Relaxed structures from a DFT study of Re on Mo's site beside an adatom of H in free-standing monolayer 2H-MoTe2

They can include metastable forms and reference structures, such as a clean host or a free molecule. Learned potentials proposed many of the starting structures, and made any amorphous part.

A slab (HMo35ReTe72, charge -1, net moment 1 μB), relaxed in rev-vdW-DF2:
109
Lattice="21.2289 0 0 -10.6145 18.3848 0 0 0 20" pbc="T T F"
Te -1.772 5.183 8.098
Te -8.769 17.322 8.065
Te 3.543 2.022 8.168
Te 7.09 2.045 8.156
Te 10.63 2.045 8.191
Te 14.175 2.022 8.24
Te 1.756 5.096 8.171
Te 5.307 5.102 8.172
Te 8.858 5.113 8.179
Te 12.404 5.095 8.206
Te 15.944 5.076 8.233
Te -3.547 8.175 8.189
Te 0.004 8.179 8.174
Te 3.549 8.173 8.166
Te 7.089 8.18 8.177
Te 10.62 8.176 8.189
Te 14.153 8.163 8.19
Te -5.31 11.233 8.172
Te -1.775 11.235 8.16
Te 1.766 11.231 8.157
Te 5.325 11.25 8.193
Te 12.379 11.24 8.182
Te 8.851 11.269 8.216
Te -7.084 14.296 8.204
Te -3.537 14.288 8.153
Te -0.01 14.289 8.169
Te 3.526 14.283 8.204
Te 7.084 14.349 8.234
Te 10.605 14.335 8.207
Te -5.287 17.356 8.167
Te -1.771 17.354 8.156
Te 1.742 17.354 8.193
Te -0.04 2.006 8.293
Te 5.252 17.333 8.255
Te 17.732 1.984 8.369
Te 8.867 17.485 8.44
Mo 7.094 0.003 9.967
Mo 5.324 3.045 9.969
Mo 1.803 3.067 9.982
Mo 8.845 3.065 9.982
Mo 12.389 3.053 10.02
Mo -1.747 3.322 10.024
Mo -3.488 6.144 10.008
Mo -0.027 6.137 9.98
Mo 3.532 6.13 9.971
Mo 7.079 6.131 9.98
Mo 10.623 6.13 9.996
Mo 14.163 6.137 10.012
Mo -5.313 9.205 9.992
Mo -1.769 9.211 9.978
Mo 1.779 9.202 9.971
Mo 5.316 9.191 9.984
Mo 8.85 9.198 9.997
Mo 12.386 9.2 9.997
Mo -0.007 12.245 9.974
Mo 3.516 12.226 9.989
Mo 14.155 12.236 9.991
Mo -3.536 12.259 9.976
Mo 7.072 12.287 10.02
Mo 10.648 12.279 10.011
Mo -5.276 15.313 9.975
Mo -1.783 15.311 9.972
Mo 1.732 15.302 9.997
Mo -8.836 15.393 10.005
Re -10.258 18.294 10.014
Mo -7.088 18.323 9.974
Mo 3.461 18.346 10.049
Mo -0.035 18.372 9.987
Mo 15.906 3.067 10.07
Mo 5.255 15.287 10.052
Mo 8.875 15.293 10.064
Mo 6.866 18.285 10.223
Te 0.001 2.024 11.724
Te 9.031 17.453 11.739
Te 3.557 2.025 11.781
Te 7.079 2.039 11.787
Te 10.595 2.037 11.8
Te 17.782 2.158 11.827
Te 1.768 5.102 11.783
Te 5.3 5.096 11.772
Te 8.842 5.107 11.792
Te 12.388 5.109 11.813
Te 15.941 5.139 11.829
Te -3.534 8.2 11.796
Te 0.012 8.187 11.776
Te 3.539 8.165 11.782
Te 7.078 8.168 11.795
Te 10.618 8.174 11.804
Te 14.156 8.182 11.81
Te -5.297 11.242 11.8
Te -1.773 11.238 11.79
Te 1.749 11.215 11.795
Te 5.302 11.225 11.801
Te 8.857 11.248 11.803
Te 12.397 11.235 11.817
Te 3.467 14.226 11.819
Te -7.057 14.297 11.775
Te -3.535 14.29 11.794
Te -0.035 14.276 11.792
Te 10.656 14.306 11.848
Te -1.795 17.348 11.792
Te 1.663 17.333 11.826
Te -5.278 17.36 11.774
Te 14.133 2.028 11.853
Te -1.74 5.226 11.907
Te 7.074 14.312 11.857
Te 5.016 17.201 11.935
Te -8.717 17.333 11.926
H 6.796 18.236 11.927

A slab (HMo35ReTe72, charge -2), relaxed in r2SCAN+rVV10:
109
Lattice="21.2375 0 0 -10.6187 18.3922 0 0 0 20" pbc="T T F"
Te -1.772 5.211 8.078
Te -8.766 17.315 8.083
Te 3.538 2.018 8.176
Te 7.092 2.045 8.173
Te 10.639 2.046 8.209
Te 1.732 5.092 8.199
Te 5.299 5.096 8.189
Te 8.861 5.111 8.194
Te 12.419 5.092 8.226
Te -3.544 8.184 8.209
Te 0.001 8.198 8.183
Te 3.543 8.169 8.182
Te 7.09 8.177 8.197
Te 10.627 8.173 8.209
Te 14.166 8.161 8.208
Te -5.309 11.238 8.187
Te -1.776 11.247 8.17
Te 1.764 11.24 8.171
Te 12.386 11.24 8.205
Te 5.326 11.252 8.213
Te 8.855 11.269 8.229
Te -7.077 14.294 8.214
Te -3.536 14.295 8.168
Te -0.012 14.297 8.183
Te 3.52 14.284 8.213
Te 10.616 14.335 8.232
Te -5.291 17.362 8.188
Te -1.772 17.362 8.169
Te 1.742 17.361 8.212
Te -0.059 1.971 8.339
Te 14.197 2.021 8.259
Te 15.968 5.074 8.251
Te 7.086 14.354 8.263
Te 5.243 17.33 8.269
Te 17.784 1.976 8.423
Te 8.863 17.479 8.448
Mo 7.101 0.001 9.966
Mo 1.804 3.039 9.98
Mo 5.32 3.039 9.969
Mo 12.401 3.05 10.021
Mo 8.85 3.066 9.982
Mo -1.712 3.4 10.02
Mo 3.525 6.126 9.97
Mo 7.079 6.124 9.98
Mo 10.628 6.124 9.998
Mo 14.182 6.136 10.014
Mo -3.464 6.151 10.008
Mo -0.068 6.168 9.977
Mo -5.313 9.215 9.992
Mo -1.765 9.232 9.976
Mo 1.775 9.214 9.968
Mo 5.313 9.19 9.983
Mo 8.854 9.202 9.998
Mo 12.398 9.196 9.999
Mo -7.067 12.242 9.991
Mo 3.511 12.235 9.988
Mo -3.534 12.266 9.975
Mo -0.011 12.254 9.972
Mo 7.081 12.283 10.022
Mo 10.648 12.273 10.014
Mo -5.276 15.312 9.974
Mo -1.784 15.321 9.971
Mo 1.731 15.304 9.996
Mo -8.813 15.385 10.006
Re -10.275 18.24 10.014
Mo -7.094 18.333 9.974
Mo 3.463 18.349 10.05
Mo -0.038 18.378 9.987
Mo 15.927 3.064 10.072
Mo 5.234 15.285 10.052
Mo 8.885 15.304 10.068
Mo 6.863 18.257 10.23
Te -0.021 1.989 11.674
Te 9.026 17.451 11.738
Te 3.551 2.022 11.771
Te 7.08 2.038 11.769
Te 10.604 2.037 11.783
Te 14.154 2.027 11.837
Te 17.836 2.138 11.774
Te 1.742 5.098 11.751
Te 5.291 5.091 11.754
Te 8.845 5.105 11.777
Te 12.403 5.107 11.795
Te 15.967 5.136 11.814
Te -3.53 8.209 11.775
Te 0.009 8.205 11.761
Te 3.531 8.162 11.763
Te 7.077 8.165 11.776
Te 10.624 8.171 11.786
Te 14.171 8.18 11.795
Te -5.294 11.247 11.785
Te 1.746 11.223 11.778
Te 5.301 11.227 11.781
Te 8.86 11.248 11.793
Te 12.406 11.235 11.797
Te -1.773 11.25 11.776
Te 3.46 14.227 11.808
Te -7.049 14.295 11.767
Te -3.533 14.297 11.777
Te -0.037 14.283 11.774
Te 7.073 14.316 11.833
Te 10.67 14.307 11.829
Te 1.663 17.338 11.807
Te -5.282 17.366 11.752
Te -1.796 17.356 11.777
Te -1.737 5.252 11.922
Te 5.011 17.198 11.92
Te -8.715 17.327 11.909
H 6.784 18.219 11.918

A slab (HMo35ReTe72, charge -2), relaxed in rev-vdW-DF2:
109
Lattice="21.2289 0 0 -10.6145 18.3848 0 0 0 20" pbc="T T F"
Te -8.776 17.319 8.04
Te -1.771 5.199 8.056
Te 3.536 2.021 8.161
Te 7.092 2.044 8.159
Te 10.635 2.045 8.197
Te 14.193 2.022 8.248
Te 1.734 5.09 8.185
Te 5.295 5.093 8.18
Te 8.859 5.109 8.184
Te 12.417 5.09 8.219
Te 15.959 5.071 8.234
Te -3.542 8.171 8.207
Te 0.001 8.187 8.178
Te 3.541 8.169 8.17
Te 7.088 8.174 8.187
Te 10.623 8.17 8.197
Te 14.161 8.159 8.197
Te -5.307 11.234 8.176
Te -1.777 11.241 8.162
Te 1.763 11.236 8.16
Te 5.323 11.248 8.201
Te 12.381 11.236 8.192
Te 8.853 11.268 8.222
Te -7.093 14.298 8.217
Te -3.54 14.291 8.157
Te -0.012 14.292 8.174
Te 3.524 14.282 8.207
Te 7.084 14.349 8.249
Te 10.606 14.332 8.21
Te -5.301 17.364 8.185
Te -1.771 17.354 8.158
Te 1.747 17.356 8.205
Te -0.051 1.979 8.319
Te 5.252 17.329 8.254
Te 17.777 1.982 8.415
Te 8.861 17.469 8.438
Mo 7.102 0.006 9.971
Mo 1.808 3.043 9.985
Mo 5.321 3.033 9.973
Mo 12.395 3.045 10.027
Mo 8.847 3.065 9.987
Mo -1.702 3.402 10.026
Mo -3.458 6.125 10.016
Mo -0.073 6.148 9.983
Mo 3.521 6.129 9.975
Mo 7.077 6.12 9.984
Mo 10.625 6.124 10.003
Mo 14.181 6.137 10.02
Mo -5.314 9.213 9.998
Mo -1.763 9.226 9.983
Mo 1.777 9.213 9.974
Mo 5.31 9.187 9.988
Mo 8.853 9.199 10.003
Mo 12.392 9.193 10.004
Mo -0.011 12.248 9.978
Mo 3.511 12.228 9.993
Mo 14.162 12.23 9.997
Mo -3.535 12.263 9.981
Mo 7.074 12.281 10.027
Mo 10.649 12.275 10.018
Mo -5.278 15.311 9.979
Mo -1.786 15.314 9.977
Mo 1.731 15.298 10.002
Mo -8.843 15.415 10.011
Re -10.256 18.239 10.018
Mo -7.127 18.329 9.977
Mo -0.039 18.372 9.992
Mo 15.919 3.071 10.078
Mo 5.241 15.289 10.059
Mo 8.884 15.291 10.071
Mo 3.472 18.344 10.057
Mo 6.859 18.252 10.234
Te -0.01 1.998 11.705
Te 3.549 2.025 11.796
Te 7.079 2.037 11.791
Te 10.598 2.035 11.805
Te 17.83 2.148 11.793
Te 1.746 5.096 11.776
Te 5.287 5.087 11.771
Te 8.842 5.103 11.797
Te 12.4 5.105 11.814
Te 15.957 5.134 11.843
Te -3.528 8.196 11.791
Te 0.01 8.194 11.778
Te 3.53 8.161 11.785
Te 7.075 8.162 11.795
Te 10.62 8.169 11.808
Te 14.165 8.179 11.817
Te -5.293 11.244 11.808
Te -1.774 11.244 11.798
Te 1.745 11.219 11.8
Te 5.298 11.222 11.803
Te 8.858 11.247 11.81
Te 12.4 11.232 11.82
Te 3.462 14.222 11.825
Te -7.065 14.3 11.773
Te -3.538 14.294 11.799
Te -0.039 14.278 11.796
Te -1.797 17.349 11.798
Te 1.664 17.333 11.826
Te -5.292 17.369 11.763
Te 9.031 17.438 11.756
Te 14.151 2.028 11.86
Te 7.072 14.312 11.856
Te 10.659 14.303 11.858
H 6.793 18.217 11.937
Te -1.734 5.241 11.957
Te 5.008 17.192 11.951
Te -8.724 17.332 11.96
